Relaxed structures: Al0.1875Ga0.8125N/In0.0625Al0.9375N on In0.125Al0.875N(0001)

Each layer is strained to the substrate's lattice, and an alloy is one quasirandom cell.

Bulk In0.0625Al0.9375N, strained in its (0001) plane (In0.0625Al0.9375N), relaxed in r2SCAN+rVV10:
{"group": "P3m1", "cell": {"a": 6.314, "c": 9.994}, "sites": [["Al", "1a", 0, 0, 0.6222], ["Al", "1c", "2/3", "1/3", 0.3717], ["Al", "1c", "2/3", "1/3", 0.8727], ["Al", "3d", 0.0024, 0.5012, 0.1218], ["Al", "3d", 0.1686, 0.3371, 0.8684], ["Al", "3d", 0.1686, 0.3371, 0.3783], ["Al", "3d", 0.5009, 0.0018, 0.6233], ["In", "1a", 0, 0, 0.124], ["N", "1a", 0, 0, 0.3367], ["N", "1a", 0, 0, 0.8147], ["N", "1c", "2/3", "1/3", 0.0653], ["N", "1c", "2/3", "1/3", 0.5625], ["N", "3d", 0.0012, 0.5006, 0.3145], ["N", "3d", 0.168, 0.336, 0.5679], ["N", "3d", 0.1799, 0.3599, 0.0569], ["N", "3d", 0.5014, 0.0028, 0.8123]]}

A superlattice of the two layers (28 Al, 18 Ga, 2 In and 48 N atoms), relaxed in r2SCAN:
96
Lattice="6.314 0 0 -3.157 5.4681 0 0 0 30.4528" pbc="T T T"
N 3.157 3.604 0.628
N 1.595 0.942 0.691
N 4.719 0.942 0.691
N 0 3.626 0.674
Al 0 1.822 1.246
Al 3.157 1.828 1.288
Ga -1.586 4.553 1.296
Ga 1.586 4.553 1.296
N 0 1.823 3.148
N 3.157 1.869 3.187
N -1.616 4.535 3.247
N 1.616 4.535 3.247
Ga 1.577 0.92 3.823
Ga 4.737 0.92 3.823
Ga 0 3.636 3.836
Al 3.157 3.638 3.845
N 3.157 3.642 5.742
N 1.577 0.914 5.781
N 4.737 0.914 5.781
N 0 3.641 5.792
Ga 0 1.82 6.427
Ga 3.157 1.825 6.414
Ga -1.583 4.556 6.412
Ga 1.583 4.556 6.412
N 0 1.82 8.381
N 3.157 1.82 8.37
N -1.579 4.561 8.375
N 1.579 4.561 8.375
Ga 1.58 0.914 9.025
Ga 4.734 0.914 9.025
Ga 0 3.644 9.013
Ga 3.157 3.643 9.003
N 3.157 3.604 10.95
N 1.579 0.952 10.996
N 4.735 0.952 10.996
N 0 3.606 10.974
Al 0 1.821 11.584
Al 3.157 1.83 11.575
Ga -1.587 4.553 11.576
Ga 1.587 4.553 11.576
N 0 1.824 13.49
N 3.157 1.877 13.471
N -1.623 4.533 13.528
N 1.623 4.533 13.528
Ga 1.599 0.909 14.117
Ga 4.714 0.909 14.117
Ga 0 3.663 14.126
Al 3.157 3.64 14.157
N 1.708 0.841 16.058
N 4.606 0.841 16.058
N 3.157 3.643 16.089
N 0 3.791 16.065
In 0 1.821 16.723
Al 3.157 1.817 16.698
Al -1.573 4.561 16.692
Al 1.573 4.561 16.692
N 3.157 1.82 18.615
N -1.576 4.559 18.612
N 1.576 4.559 18.611
N 0 1.823 18.84
Al 3.157 3.646 19.198
Al 1.596 0.901 19.258
Al 4.718 0.901 19.258
Al 0 3.666 19.256
N 1.592 0.903 21.145
N 4.722 0.903 21.145
N 3.157 3.645 21.095
N 0 3.66 21.143
Al 0 1.822 21.695
Al 3.157 1.831 21.708
Al -1.586 4.552 21.708
Al 1.586 4.552 21.708
N 0 1.822 23.611
N 3.157 1.837 23.589
N -1.591 4.548 23.589
N 1.591 4.548 23.589
Al 1.597 0.9 24.157
Al 4.718 0.9 24.157
Al 3.157 3.645 24.201
Al 0 3.665 24.159
N 1.705 0.837 26.031
N 4.61 0.837 26.031
N 0 3.789 26.035
N 3.157 3.645 26.117
In 0 1.82 26.71
Al 3.157 1.807 26.686
Al -1.566 4.564 26.69
Al 1.567 4.564 26.69
N 3.157 1.814 28.601
N -1.573 4.561 28.609
N 1.574 4.561 28.609
N 0 1.82 28.826
Al 3.157 3.641 29.183
Al 0 3.665 29.246
Al 1.599 0.903 29.254
Al 4.715 0.903 29.253

A superlattice of the two layers (27 Al, 20 Ga, 1 In and 48 N atoms), relaxed in r2SCAN:
96
Lattice="6.314 0 0 -3.157 5.4681 0 0 0 30.4528" pbc="T T T"
N 0 1.824 0.603
N 3.157 1.868 0.642
N -1.617 4.535 0.642
N 1.617 4.535 0.642
Ga 1.577 0.913 1.261
Ga 4.738 0.913 1.261
Ga 0 3.644 1.263
Al 3.157 3.646 1.271
N 1.578 0.912 3.219
N 4.736 0.912 3.219
N 0 3.645 3.223
N 3.157 3.646 3.172
Ga 3.157 1.828 3.847
Ga 0 1.822 3.86
Ga -1.584 4.555 3.852
Ga 1.584 4.555 3.852
N 0 1.82 5.818
N 3.157 1.822 5.807
N -1.58 4.559 5.817
N 1.58 4.559 5.817
Ga 1.581 0.914 6.463
Ga 4.733 0.914 6.463
Ga 0 3.645 6.454
Ga 3.157 3.642 6.455
N 1.581 0.95 8.437
N 4.733 0.95 8.437
N 0 3.607 8.415
N 3.157 3.604 8.41
Al 0 1.82 9.016
Al 3.157 1.823 9.029
Ga -1.581 4.555 9.032
Ga 1.581 4.555 9.032
N 0 1.822 10.911
N 3.157 1.864 10.934
N -1.613 4.536 10.991
N 1.613 4.536 10.991
Ga 1.579 0.918 11.579
Ga 4.735 0.918 11.579
Ga 0 3.639 11.589
Al 3.157 3.638 11.587
N 1.578 0.914 13.539
N 4.736 0.914 13.539
N 0 3.642 13.546
N 3.157 3.641 13.489
Ga 0 1.821 14.187
Ga 3.157 1.827 14.177
Ga -1.585 4.554 14.171
Ga 1.585 4.554 14.171
N 3.157 1.823 16.145
N -1.58 4.556 16.141
N 1.58 4.556 16.141
N 0 1.822 16.152
Al 1.578 0.911 16.713
Al 4.736 0.911 16.713
Al 0 3.645 16.711
Al 3.157 3.646 16.708
N 1.577 0.912 18.608
N 4.737 0.912 18.608
N 0 3.644 18.607
N 3.157 3.645 18.594
Al 0 1.823 19.196
Al 3.157 1.828 19.177
Al -1.583 4.554 19.177
Al 1.583 4.554 19.177
N 0 1.823 21.104
N 3.157 1.833 21.064
N -1.588 4.551 21.064
N 1.588 4.551 21.064
Al 1.599 0.9 21.642
Al 4.715 0.9 21.642
Al 0 3.669 21.643
Al 3.157 3.645 21.671
N 1.704 0.839 23.519
N 4.61 0.839 23.519
N 0 3.791 23.519
N 3.157 3.646 23.594
In 0 1.823 24.202
Al 3.157 1.811 24.175
Al -1.568 4.563 24.175
Al 1.568 4.563 24.175
N 3.157 1.818 26.095
N -1.574 4.559 26.095
N 1.574 4.559 26.095
N 0 1.823 26.324
Al 1.599 0.9 26.743
Al 4.715 0.9 26.743
Al 3.157 3.646 26.683
Al 0 3.67 26.743
N 1.596 0.902 28.63
N 4.718 0.902 28.63
N 3.157 3.646 28.588
N 0 3.666 28.63
Al 0 1.823 29.159
Al 3.157 1.829 29.204
Al -1.584 4.554 29.204
Al 1.584 4.554 29.204
